Relaxed structures: Pm-3m PrHg(100) on P4/nmm WO3(001)

2 cells of PrHg(100) on 1 of WO3(001), with [01-1] along [100]; the film is strained by −2.0% and −2.0% in the plane and +3.4% along its normal. The learned potential PET-MAD placed the film on the substrate, for up to three pairs of terminations. DFT then relaxed up to 6 Å on each side of the interface, with the rest of the substrate held and the rest of the film rigid, and the same atoms of each slab alone.

The interface (8 Hg, 36 O, 8 Pr and 12 W atoms), relaxed in r2SCAN+rVV10:
64
Lattice="5.3025 0 0 0 5.3025 0 0 0 51.2" pbc="T T F"
O 0 2.65 6.51
W 0.006 2.653 8.195
O 1.351 1.299 8.47
O 3.949 1.298 8.472
O 1.346 4.006 8.46
O 3.942 3.998 8.46
W 2.656 0.001 8.886
O 5.3 2.655 10.518
O 2.653 5.3 10.604
W 0 2.651 12.273
O 1.326 1.326 12.529
O 3.977 1.326 12.529
O 1.326 3.977 12.529
O 3.977 3.977 12.529
W 2.651 0 12.786
O 0 2.651 14.44
O 2.651 0 14.539
W 0 2.651 16.193
O 1.326 1.326 16.45
O 3.977 1.326 16.45
O 1.326 3.977 16.45
O 3.977 3.977 16.45
W 2.651 0 16.706
O 0 2.651 18.36
O 2.651 0 18.459
W 0 2.651 20.113
O 1.326 1.326 20.37
O 3.977 1.326 20.37
O 1.326 3.977 20.37
O 3.977 3.977 20.37
W 2.651 0 20.627
O 0 2.651 22.281
O 2.651 0 22.38
W 0 2.651 24.034
O 1.326 1.326 24.29
O 3.977 1.326 24.29
O 1.326 3.977 24.29
O 3.977 3.977 24.29
W 2.657 0.006 24.374
O 5.197 2.546 26.233
O 2.71 0.065 26.358
W 5.265 2.651 27.946
W 2.615 0.005 28.187
O 1.215 4.023 28.187
O 1.334 1.439 28.546
O 3.951 3.916 28.546
O 4.027 1.32 28.701
O 2.433 5.117 30.207
Pr 2.647 2.67 30.376
Pr 0.019 5.295 30.355
Hg 5.299 2.644 32.28
Hg 2.891 0.174 32.766
Pr 0.153 0.07 34.484
Pr 2.752 2.76 34.487
Hg 2.768 0.081 36.473
Hg 0.116 2.732 36.473
Pr 0.116 0.081 38.45
Pr 2.768 2.732 38.45
Hg 2.773 0.082 40.51
Hg 0.121 2.733 40.51
Pr 0.12 0.071 42.542
Pr 2.771 2.722 42.542
Hg 2.77 0.07 44.419
Hg 0.119 2.721 44.419

The strained slab of Pm-3m PrHg(100) alone (8 Hg and 8 Pr atoms), relaxed in r2SCAN+rVV10:
16
Lattice="5.3025 0 0 0 5.3025 0 0 0 28" pbc="T T F"
Pr 0.098 0.063 7.295
Pr 2.75 2.715 7.296
Hg 2.749 0.065 9.082
Hg 0.098 2.716 9.082
Pr 0.096 0.067 11.113
Pr 2.747 2.718 11.114
Hg 2.747 0.068 13.052
Hg 0.095 2.72 13.052
Pr 0.095 0.068 15.03
Pr 2.747 2.72 15.03
Hg 2.752 0.069 17.09
Hg 0.1 2.721 17.09
Pr 0.099 0.058 19.121
Pr 2.75 2.709 19.121
Hg 2.749 0.057 20.999
Hg 0.098 2.708 20.999
